Relaxed surfaces of CuGa3Ni4 (Im-3m)

Miller indices refer to the conventional cell with roughly a = 5.7 Å. A slab's termination, or an adsorbate's site, needn't be the most stable one. Unless it was free, the lattice is the bulk crystal's, which may come from another functional.

A (110) slab (3 Cu, 9 Ga and 12 Ni atoms), relaxed in r2SCAN with the first 12 atoms held:
24
Lattice="4.9446 0 0 -1.6482 4.6618 0 0 0 24.2332" pbc="T T F"
Ga 3.264 1.189 5.711
Ga 0.033 3.473 5.711
Ni 0.8 1.132 5.912
Ni 2.496 3.53 5.912
Ga 0 0 7.847
Cu 1.648 2.331 7.85
Ni 2.472 0 7.853
Ni -0.824 2.331 7.853
Ni 0.824 1.165 9.857
Ga 3.296 1.165 9.857
Ga 0 3.496 9.857
Ni 2.472 3.496 9.857
Cu 0 0 11.905
Ni 2.472 0 11.869
Ni -0.824 2.331 11.869
Ga 1.648 2.331 11.878
Ga 3.342 1.133 13.857
Ni 0.854 1.208 13.925
Ga -0.045 3.528 13.857
Ni 2.442 3.453 13.925
Ni 2.472 0 15.765
Ni -0.824 2.331 15.765
Cu 1.648 2.331 15.976
Ga 0 0 16.1

A (110) slab with H added as an adsorbate (9 Cu, 27 Ga, 1 H and 36 Ni atoms), relaxed in r2SCAN with the first 36 atoms held:
73
Lattice="-6.5928 4.6618 0 -1.6482 -9.3237 0 0 0 24.2332" pbc="T T F"
Ga -1.615 -5.85 5.711
Ga -4.977 -3.473 5.711
Ga -3.264 -1.189 5.711
Ga -6.626 1.189 5.711
Ga -1.681 1.189 5.711
Ga -4.912 3.473 5.711
Ni -4.097 -5.794 5.912
Ni -7.441 -3.53 5.912
Ni -2.496 -3.53 5.912
Ni -5.745 -1.132 5.912
Ni -0.8 -1.132 5.912
Ni -4.144 1.132 5.912
Ga -3.296 -4.662 7.847
Cu -6.593 -2.331 7.85
Cu -1.648 -2.331 7.85
Ga -4.945 0 7.847
Ga 0 0 7.847
Cu -3.296 2.331 7.85
Ni -2.472 -6.993 7.853
Ni -5.769 -4.662 7.853
Ni -0.824 -4.662 7.853
Ni -4.121 -2.331 7.853
Ni -2.472 0 7.853
Ni -5.769 2.331 7.853
Ni -4.121 -5.827 9.857
Ga -1.648 -5.827 9.857
Ni -7.417 -3.496 9.857
Ga -4.945 -3.496 9.857
Ni -2.472 -3.496 9.857
Ni -5.769 -1.165 9.857
Ga -3.296 -1.165 9.857
Ni -0.824 -1.165 9.857
Ga -6.593 1.165 9.857
Ni -4.121 1.165 9.857
Ga -1.648 1.165 9.857
Ga -4.945 3.496 9.857
Ni -2.464 -6.967 11.868
Ni -5.792 -4.662 11.879
Ni -0.846 -4.676 11.876
Cu -3.312 -4.649 11.898
Ga -6.589 -2.332 11.881
Ni -4.114 -2.306 11.876
Ga -1.646 -2.334 11.881
Cu -4.962 0.011 11.898
Ni -2.494 -0.016 11.868
Cu -0.016 0.011 11.898
Ga -3.294 2.329 11.869
Ni -5.776 2.353 11.879
Ga -4.86 -3.543 13.841
Ga -6.521 1.102 13.841
Ga -1.573 1.112 13.818
Ni -4.116 -5.894 13.903
Ga -1.662 -5.841 13.911
Ni -7.362 -3.491 13.928
Ni -2.405 -3.491 13.91
Ni -5.752 -1.23 13.91
Ni -0.811 -1.219 13.928
Ga -3.288 -1.148 13.911
Ni -4.056 1.183 13.903
Ga -4.94 3.493 13.889
Ni -2.453 -7.134 15.816
Ni -5.674 -4.665 15.761
Ni -4.081 -2.391 15.775
Ni -7.347 -0.018 15.775
Ni -2.332 0.029 15.816
Ni -5.734 2.242 15.761
Cu -6.546 -2.357 15.958
Cu -1.608 -2.366 15.958
Cu -3.272 2.314 16.002
Ga -3.22 -4.712 16.082
Ga -4.872 -0.056 16.082
Ga -6.46 4.568 16.091
H -1.984 1.403 16.745

A (110) slab with H added as an adsorbate (9 Cu, 27 Ga, 1 H and 36 Ni atoms), relaxed in r2SCAN with the first 36 atoms held:
73
Lattice="-6.5928 4.6618 0 -1.6482 -9.3237 0 0 0 24.2332" pbc="T T F"
Ga -3.296 -4.662 5.634
Ga -4.945 0 5.634
Ga 0 0 5.634
Cu -6.593 -2.331 5.772
Cu -1.648 -2.331 5.772
Cu -3.296 2.331 5.772
Ni -2.472 -6.993 5.964
Ni -5.769 -4.662 5.964
Ni -0.824 -4.662 5.964
Ni -4.121 -2.331 5.964
Ni -2.472 0 5.964
Ni -5.769 2.331 5.964
Ni -4.146 -5.863 7.824
Ni -7.391 -3.46 7.824
Ni -2.447 -3.46 7.824
Ni -5.794 -1.202 7.824
Ni -0.85 -1.202 7.824
Ni -4.095 1.202 7.824
Ga -1.689 -5.798 7.867
Ga -4.904 -3.525 7.867
Ga -3.337 -1.136 7.867
Ga -6.552 1.136 7.867
Ga -1.607 1.136 7.867
Ga -4.986 3.525 7.867
Ni -2.472 -6.993 9.857
Ni -5.769 -4.662 9.857
Cu -3.296 -4.662 9.857
Ni -0.824 -4.662 9.857
Ga -6.593 -2.331 9.857
Ni -4.121 -2.331 9.857
Ga -1.648 -2.331 9.857
Cu -4.945 0 9.857
Ni -2.472 0 9.857
Cu 0 0 9.857
Ni -5.769 2.331 9.857
Ga -3.296 2.331 9.857
Ni -4.137 -5.85 11.895
Ga -1.659 -5.821 11.871
Ni -7.401 -3.474 11.895
Ga -4.935 -3.504 11.871
Ni -2.465 -3.486 11.896
Ni -5.783 -1.185 11.886
Ga -3.305 -1.16 11.867
Ni -0.831 -1.176 11.896
Ga -6.584 1.16 11.867
Ni -4.107 1.185 11.886
Ga -1.638 1.159 11.871
Ga -4.954 3.504 11.871
Ni -2.472 -6.993 13.873
Ni -5.769 -4.662 13.873
Ga -3.306 -4.675 13.878
Ni -0.823 -4.66 13.875
Ga -8.232 -4.648 13.878
Cu -6.58 -2.313 13.929
Ni -4.119 -2.33 13.875
Cu -1.648 -2.331 13.901
Ga -4.945 0 13.863
Ni -2.473 -0.001 13.875
Ni -5.77 2.33 13.875
Cu -3.309 2.313 13.929
Ni -4.095 -5.791 15.832
Ni -2.531 -3.579 15.827
Ni -7.442 -3.532 15.832
Ni -0.766 -1.083 15.827
Ga -3.183 -1.246 15.947
Ni -5.7 -1.069 15.876
Ni -4.189 1.069 15.876
Ga -6.706 1.246 15.947
Ga -3.341 -8.12 16.017
Ga -6.542 -5.856 16.017
Ga -1.604 -5.866 16.017
Ga -4.996 -3.467 16.017
H -4.945 0 16.871

A (110) slab with H added as an adsorbate (9 Cu, 27 Ga, 1 H and 36 Ni atoms), relaxed in r2SCAN with the first 36 atoms held:
73
Lattice="-6.5928 4.6618 0 -1.6482 -9.3237 0 0 0 24.2332" pbc="T T F"
Ga -1.615 -5.85 5.711
Ga -4.977 -3.473 5.711
Ga -3.264 -1.189 5.711
Ga -6.626 1.189 5.711
Ga -1.681 1.189 5.711
Ga -4.912 3.473 5.711
Ni -4.097 -5.794 5.912
Ni -7.441 -3.53 5.912
Ni -2.496 -3.53 5.912
Ni -5.745 -1.132 5.912
Ni -0.8 -1.132 5.912
Ni -4.144 1.132 5.912
Ga -3.296 -4.662 7.847
Cu -6.593 -2.331 7.85
Cu -1.648 -2.331 7.85
Ga -4.945 0 7.847
Ga 0 0 7.847
Cu -3.296 2.331 7.85
Ni -2.472 -6.993 7.853
Ni -5.769 -4.662 7.853
Ni -0.824 -4.662 7.853
Ni -4.121 -2.331 7.853
Ni -2.472 0 7.853
Ni -5.769 2.331 7.853
Ni -4.121 -5.827 9.857
Ga -1.648 -5.827 9.857
Ni -7.417 -3.496 9.857
Ga -4.945 -3.496 9.857
Ni -2.472 -3.496 9.857
Ni -5.769 -1.165 9.857
Ga -3.296 -1.165 9.857
Ni -0.824 -1.165 9.857
Ga -6.593 1.165 9.857
Ni -4.121 1.165 9.857
Ga -1.648 1.165 9.857
Ga -4.945 3.496 9.857
Ni -2.626 -6.9 11.868
Ni -5.908 -4.563 11.878
Cu -3.439 -4.56 11.894
Ni -0.962 -4.548 11.868
Ga -6.735 -2.231 11.872
Ni -4.26 -2.232 11.878
Ga -1.79 -2.23 11.883
Cu -5.085 0.102 11.896
Ni -2.61 0.113 11.875
Cu -0.142 0.099 11.895
Ni -5.922 2.423 11.876
Ga -3.44 2.43 11.883
Ga -1.952 -5.613 13.82
Ga -3.593 -0.941 13.847
Ga -5.255 3.702 13.847
Ga -3.512 -7.98 13.909
Ni -4.414 -5.663 13.925
Ni -7.661 -3.265 13.903
Ga -5.179 -3.331 13.881
Ni -2.725 -3.274 13.925
Ni -6.069 -1.013 13.903
Ni -1.125 -1.001 13.908
Ga -6.834 1.31 13.911
Ni -4.377 1.394 13.91
Ni -2.768 -6.659 15.815
Ni -6.13 -4.455 15.759
Ni -1.24 -4.496 15.817
Ni -4.436 -2.059 15.758
Ni -2.806 0.219 15.774
Ni -6.086 2.574 15.774
Cu -6.895 -2.117 16.005
Cu -1.968 -2.099 15.958
Cu -3.621 2.556 15.958
Ga -3.696 -4.379 16.091
Ga -5.278 0.242 16.086
Ga -0.339 0.234 16.087
H -1.588 -5.867 16.755

A (110) slab with CH3 added as an adsorbate (1 C, 9 Cu, 27 Ga, 3 H and 36 Ni atoms), relaxed in r2SCAN with the first 36 atoms held:
76
Lattice="-6.5928 4.6618 0 -1.6482 -9.3237 0 0 0 24.2332" pbc="T T F"
Ga -1.615 -5.85 5.711
Ga -4.977 -3.473 5.711
Ga -3.264 -1.189 5.711
Ga -6.626 1.189 5.711
Ga -1.681 1.189 5.711
Ga -4.912 3.473 5.711
Ni -4.097 -5.794 5.912
Ni -7.441 -3.53 5.912
Ni -2.496 -3.53 5.912
Ni -5.745 -1.132 5.912
Ni -0.8 -1.132 5.912
Ni -4.144 1.132 5.912
Ga -3.296 -4.662 7.847
Cu -6.593 -2.331 7.85
Cu -1.648 -2.331 7.85
Ga -4.945 0 7.847
Ga 0 0 7.847
Cu -3.296 2.331 7.85
Ni -2.472 -6.993 7.853
Ni -5.769 -4.662 7.853
Ni -0.824 -4.662 7.853
Ni -4.121 -2.331 7.853
Ni -2.472 0 7.853
Ni -5.769 2.331 7.853
Ni -4.121 -5.827 9.857
Ga -1.648 -5.827 9.857
Ni -7.417 -3.496 9.857
Ga -4.945 -3.496 9.857
Ni -2.472 -3.496 9.857
Ni -5.769 -1.165 9.857
Ga -3.296 -1.165 9.857
Ni -0.824 -1.165 9.857
Ga -6.593 1.165 9.857
Ni -4.121 1.165 9.857
Ga -1.648 1.165 9.857
Ga -4.945 3.496 9.857
Ni -2.309 -7.065 11.876
Ni -5.646 -4.792 11.876
Cu -3.165 -4.755 11.879
Ga -6.448 -2.43 11.878
Ni -3.982 -2.413 11.876
Ga -1.506 -2.432 11.868
Ni -7.285 -0.109 11.884
Cu -4.814 -0.092 11.892
Ni -2.349 -0.103 11.876
Ni -5.622 2.243 11.884
Ga -3.155 2.227 11.878
Cu -6.462 4.569 11.879
Ga -2.98 -8.354 13.821
Ga -4.654 -3.729 13.821
Ni -3.846 -6.055 13.885
Ga -1.372 -5.974 13.943
Ni -7.111 -3.679 13.885
Ni -2.181 -3.671 13.884
Ni -5.496 -1.383 13.922
Ga -3.033 -1.352 13.896
Ni -0.563 -1.382 13.884
Ga -6.298 0.957 13.864
Ni -3.825 0.981 13.922
Ga -4.715 3.285 13.943
Ni -3.799 -2.676 15.745
Ni -2.039 -0.188 15.745
Ni -2.143 -7.26 15.771
Ni -5.408 -4.883 15.771
Cu -4.595 -7.224 15.94
Cu -6.258 -2.583 15.94
Cu -1.316 -2.566 15.941
Ni -6.939 -0.179 15.89
Ni -5.441 1.94 15.89
Ga -4.464 -0.34 16.035
Ga -2.959 -4.955 16.058
Ga -7.852 -4.882 16.058
C -6.706 1.245 17.514
H -6.792 0.231 17.942
H -5.778 1.665 17.942
H -0.937 -2.834 17.961

A (110) slab (9 Cu, 27 Ga and 36 Ni atoms), relaxed in r2SCAN with the first 36 atoms held:
72
Lattice="-6.5928 4.6618 0 -1.6482 -9.3237 0 0 0 24.2332" pbc="T T F"
Ga -1.615 -5.85 5.711
Ga -4.977 -3.473 5.711
Ga -3.264 -1.189 5.711
Ga -6.626 1.189 5.711
Ga -1.681 1.189 5.711
Ga -4.912 3.473 5.711
Ni -4.097 -5.794 5.912
Ni -7.441 -3.53 5.912
Ni -2.496 -3.53 5.912
Ni -5.745 -1.132 5.912
Ni -0.8 -1.132 5.912
Ni -4.144 1.132 5.912
Ga -3.296 -4.662 7.847
Cu -6.593 -2.331 7.85
Cu -1.648 -2.331 7.85
Ga -4.945 0 7.847
Ga 0 0 7.847
Cu -3.296 2.331 7.85
Ni -2.472 -6.993 7.853
Ni -5.769 -4.662 7.853
Ni -0.824 -4.662 7.853
Ni -4.121 -2.331 7.853
Ni -2.472 0 7.853
Ni -5.769 2.331 7.853
Ni -4.121 -5.827 9.857
Ga -1.648 -5.827 9.857
Ni -7.417 -3.496 9.857
Ga -4.945 -3.496 9.857
Ni -2.472 -3.496 9.857
Ni -5.769 -1.165 9.857
Ga -3.296 -1.165 9.857
Ni -0.824 -1.165 9.857
Ga -6.593 1.165 9.857
Ni -4.121 1.165 9.857
Ga -1.648 1.165 9.857
Ga -4.945 3.496 9.857
Ni -2.623 -6.875 11.87
Ni -5.932 -4.561 11.868
Ni -0.986 -4.559 11.869
Cu -3.455 -4.55 11.906
Ga -6.737 -2.229 11.877
Ni -4.27 -2.211 11.868
Ga -1.792 -2.229 11.878
Cu -5.103 0.112 11.905
Ni -2.634 0.104 11.87
Cu -0.158 0.112 11.905
Ni -5.921 2.449 11.87
Ga -3.441 2.433 11.878
Ga -3.489 -8.02 13.863
Ni -4.413 -5.699 13.92
Ga -1.943 -5.619 13.858
Ga -5.138 -3.36 13.859
Ni -7.633 -3.263 13.92
Ni -2.691 -3.263 13.92
Ni -6.061 -1.039 13.92
Ga -3.591 -0.956 13.859
Ni -1.116 -1.037 13.919
Ga -6.787 1.301 13.863
Ni -4.339 1.398 13.92
Ga -5.241 3.705 13.859
Ni -2.769 -6.777 15.766
Ni -6.067 -4.45 15.763
Ni -1.126 -4.454 15.766
Ni -4.419 -2.12 15.763
Ni -2.769 0.211 15.765
Ni -6.066 2.54 15.765
Cu -5.242 -6.78 15.98
Cu -6.891 -2.12 15.982
Cu -1.948 -2.12 15.98
Ga -1.941 -9.112 16.101
Ga -3.592 -4.453 16.1
Ga -5.241 0.206 16.101
